Relaxed structures: CaMgIn

One point defect at a time was put into CaMgIn: In vacancy; O interstitial; H interstitial. The perfect cell has 30 atoms. Its lattice was held, and the atoms relaxed.

CaMgIn (I4/mmm), relaxed in r2SCAN:
{"group": "I4/mmm", "cell": {"a": 4.565, "c": 16.235}, "sites": [["Ca", "4e", 0, 0, 0.1707], ["In", "4e", 0, 0, 0.3793], ["Mg", "4c", 0, 0.5, 0]]}

CaMgIn (I4/mmm), relaxed in PBEsol:
{"group": "I4/mmm", "cell": {"a": 4.48, "c": 16.349}, "sites": [["Ca", "4e", 0, 0, 0.173], ["In", "4e", 0, 0, 0.3769], ["Mg", "4c", 0, 0.5, 0]]}

CaMgIn (I4/mmm), relaxed in r2SCAN+rVV10:
{"group": "I4/mmm", "cell": {"a": 4.539, "c": 16.22}, "sites": [["Ca", "4e", 0, 0, 0.1714], ["In", "4e", 0, 0, 0.3786], ["Mg", "4c", 0, 0.5, 0]]}

A neutral In vacancy in CaMgIn (I4/mmm), 30-atom cell, relaxed in r2SCAN:
{"group": "I4", "cell": {"a": 10.208, "c": 16.235}, "sites": [["Ca", "2a", 0, 0, 0.1711], ["Ca", "2a", 0, 0, 0.8314], ["Ca", "8c", 0.1007, 0.3105, 0.6712], ["Ca", "8c", 0.1028, 0.2949, 0.329], ["In", "2a", 0, 0, 0.3822], ["In", "8c", 0.0936, 0.3006, 0.8768], ["In", "8c", 0.1097, 0.3013, 0.1214], ["Mg", "4b", 0, 0.5, 0.0013], ["Mg", "8c", 0.0988, 0.7989, 0.001], ["Mg", "8c", 0.0996, 0.7999, 0.4982]]}

A neutral In vacancy in CaMgIn (I4/mmm), 30-atom cell, relaxed in PBEsol:
{"group": "I4", "cell": {"a": 10.019, "c": 16.349}, "sites": [["Ca", "2a", 0, 0, 0.173], ["Ca", "2a", 0, 0, 0.8294], ["Ca", "8c", 0.1001, 0.3069, 0.6725], ["Ca", "8c", 0.1013, 0.2966, 0.3268], ["In", "2a", 0, 0, 0.3799], ["In", "8c", 0.0958, 0.2999, 0.8753], ["In", "8c", 0.1073, 0.3005, 0.1231], ["Mg", "4b", 0, 0.5, 0.0011], ["Mg", "8c", 0.0987, 0.7989, 0.001], ["Mg", "8c", 0.0999, 0.8006, 0.4995]]}

A neutral In vacancy in CaMgIn (I4/mmm), 30-atom cell, relaxed in r2SCAN+rVV10:
{"group": "I4", "cell": {"a": 10.149, "c": 16.22}, "sites": [["Ca", "2a", 0, 0, 0.1716], ["Ca", "2a", 0, 0, 0.8302], ["Ca", "8c", 0.1005, 0.3094, 0.6716], ["Ca", "8c", 0.1025, 0.2952, 0.3284], ["In", "2a", 0, 0, 0.3816], ["In", "8c", 0.094, 0.3005, 0.8764], ["In", "8c", 0.1092, 0.301, 0.1218], ["Mg", "4b", 0, 0.5, 0.0013], ["Mg", "8c", 0.0988, 0.7989, 0.001], ["Mg", "8c", 0.0996, 0.8002, 0.4986]]}

A neutral O interstitial in CaMgIn (I4/mmm), 30-atom cell, relaxed in r2SCAN:
{"group": "I4/m", "cell": {"a": 10.208, "c": 16.235}, "sites": [["Ca", "4e", 0, 0, 0.3427], ["Ca", "16i", 0.1037, 0.3005, 0.1713], ["In", "4e", 0, 0, 0.1243], ["In", "16i", 0.1022, 0.3064, 0.3783], ["Mg", "4c", 0, 0.5, 0], ["Mg", "8h", 0.0937, 0.8124, 0.5], ["Mg", "8h", 0.0984, 0.801, 0], ["O", "2b", 0, 0, 0.5]]}

A neutral O interstitial in CaMgIn (I4/mmm), 30-atom cell, relaxed in PBEsol:
{"group": "I4/m", "cell": {"a": 10.019, "c": 16.349}, "sites": [["Ca", "4e", 0, 0, 0.3427], ["Ca", "16i", 0.104, 0.2998, 0.1736], ["In", "4e", 0, 0, 0.1265], ["In", "16i", 0.1018, 0.3071, 0.3762], ["Mg", "4c", 0, 0.5, 0], ["Mg", "8h", 0.0955, 0.8094, 0.5], ["Mg", "8h", 0.0993, 0.8012, 0], ["O", "2b", 0, 0, 0.5]]}

A neutral O interstitial in CaMgIn (I4/mmm), 30-atom cell, relaxed in r2SCAN+rVV10:
{"group": "I4/m", "cell": {"a": 10.149, "c": 16.22}, "sites": [["Ca", "4e", 0, 0, 0.3423], ["Ca", "16i", 0.1037, 0.3003, 0.172], ["In", "4e", 0, 0, 0.1253], ["In", "16i", 0.1021, 0.3065, 0.3777], ["Mg", "4c", 0, 0.5, 0], ["Mg", "8h", 0.0941, 0.8117, 0.5], ["Mg", "8h", 0.0988, 0.8013, 0], ["O", "2b", 0, 0, 0.5]]}

A neutral H interstitial in CaMgIn (I4/mmm), 30-atom cell, relaxed in r2SCAN:
{"group": "I4/m", "cell": {"a": 10.208, "c": 16.235}, "sites": [["Ca", "4e", 0, 0, 0.335], ["Ca", "16i", 0.1009, 0.3006, 0.1708], ["H", "2b", 0, 0, 0.5], ["In", "4e", 0, 0, 0.1211], ["In", "16i", 0.1005, 0.3015, 0.3789], ["Mg", "4c", 0, 0.5, 0], ["Mg", "8h", 0.0988, 0.8, 0], ["Mg", "8h", 0.0992, 0.8014, 0.5]]}

A neutral H interstitial in CaMgIn (I4/mmm), 30-atom cell, relaxed in PBEsol:
{"group": "I4/m", "cell": {"a": 10.019, "c": 16.349}, "sites": [["Ca", "4e", 0, 0, 0.3328], ["Ca", "16i", 0.1013, 0.3004, 0.1731], ["H", "2b", 0, 0, 0.5], ["In", "4e", 0, 0, 0.1236], ["In", "16i", 0.1006, 0.3019, 0.3768], ["Mg", "4c", 0, 0.5, 0], ["Mg", "8h", 0.0982, 0.7997, 0], ["Mg", "8h", 0.1, 0.8001, 0.5]]}

A neutral H interstitial in CaMgIn (I4/mmm), 30-atom cell, relaxed in r2SCAN+rVV10:
{"group": "I4/m", "cell": {"a": 10.149, "c": 16.22}, "sites": [["Ca", "4e", 0, 0, 0.3341], ["Ca", "16i", 0.101, 0.3005, 0.1714], ["H", "2b", 0, 0, 0.5], ["In", "4e", 0, 0, 0.1218], ["In", "16i", 0.1005, 0.3015, 0.3782], ["Mg", "4c", 0, 0.5, 0], ["Mg", "8h", 0.0988, 0.7999, 0], ["Mg", "8h", 0.0993, 0.8011, 0.5]]}
